Relaxed structures: In0.6875Al0.125Ga0.1875As/In0.6875Al0.3125As0.1875P0.8125 on InP(001)

Each layer is strained to the substrate's lattice, and an alloy is one quasirandom cell.

A superlattice of the two layers (Al9As28Ga4In35P20), relaxed in r2SCAN:
96
Lattice="8.3226 0 0 0 8.3226 0 0 0 35.0708" pbc="T T T"
Ga 4.173 8.299 0.719
In 4.184 4.176 0.767
In 8.29 4.175 0.847
In 8.309 8.312 0.816
As 2.213 0.008 2.198
As 2.108 4.145 2.311
As 6.107 8.223 2.264
As 6.201 4.26 2.4
In 2.169 2.048 3.838
In 6.177 2.048 3.784
In 2.151 6.266 3.791
Al 6.175 6.271 3.783
As 8.222 6.262 5.127
As 8.311 2.072 5.261
As 4.265 6.241 5.354
As 4.203 2.078 5.491
Al 4.195 4.199 6.778
In 8.28 4.209 6.757
Ga 4.203 8.28 6.769
In 8.286 8.284 6.757
As 2.181 8.307 8.137
As 2.186 4.172 8.168
As 6.126 4.264 8.288
As 6.145 8.229 8.258
In 2.155 2.057 9.724
In 6.186 2.066 9.729
In 2.137 6.26 9.728
Ga 6.177 6.267 9.725
As 8.219 6.255 11.079
As 0.001 2.074 11.196
As 4.258 6.342 11.268
As 4.182 1.967 11.388
In 8.277 4.203 12.686
In 8.283 8.285 12.72
In 4.195 4.192 12.757
Ga 4.209 8.277 12.803
As 2.054 4.178 14.21
As 2.151 8.292 14.167
As 6.259 4.262 14.329
As 6.182 8.22 14.308
In 2.069 2.072 15.733
In 6.255 2.091 15.771
In 2.065 6.238 15.779
Al 6.253 6.225 15.774
As 4.262 6.216 17.194
As 4.151 2.097 17.286
As 0.009 2.184 17.348
As 8.218 6.139 17.261
In 8.267 8.3 18.741
In 4.16 4.186 18.836
Al 8.309 4.184 18.788
In 4.216 8.291 18.756
P 1.949 4.188 20.181
P 6.362 4.175 20.173
As 2.077 8.3 20.225
P 6.245 8.309 20.25
In 6.277 2.095 21.649
In 2.033 2.119 21.703
In 6.275 6.228 21.698
In 2.038 6.206 21.755
P 4.182 2.105 23.081
P 4.175 6.217 23.143
P 8.287 1.988 23.202
P 8.298 6.332 23.246
Al 8.256 0.011 24.549
In 4.225 0.024 24.562
In 4.194 4.136 24.597
In 8.293 4.148 24.581
As 1.961 0.099 25.932
P 2.073 4.069 25.99
P 6.369 8.32 26.027
P 6.254 4.168 26.086
Al 1.995 2.129 27.322
Al 6.327 2.095 27.283
Al 6.287 6.231 27.323
In 2.045 6.211 27.356
As 4.173 2.079 28.504
P 4.281 6.243 28.6
P 8.306 2.208 28.653
P 8.208 6.125 28.741
In 8.269 0.025 30.022
Al 8.292 4.149 30.104
In 4.191 4.172 30.074
In 4.225 8.31 30.053
P 1.993 4.156 31.432
As 2.075 0.005 31.506
P 6.257 0.015 31.542
P 6.332 4.145 31.484
In 2.077 2.13 33.01
In 6.245 2.087 32.988
In 2.065 6.192 32.978
In 6.259 6.236 32.957
P 8.318 6.228 34.436
P 4.167 6.316 34.429
P 4.178 2 34.478
P 8.306 2.096 34.463
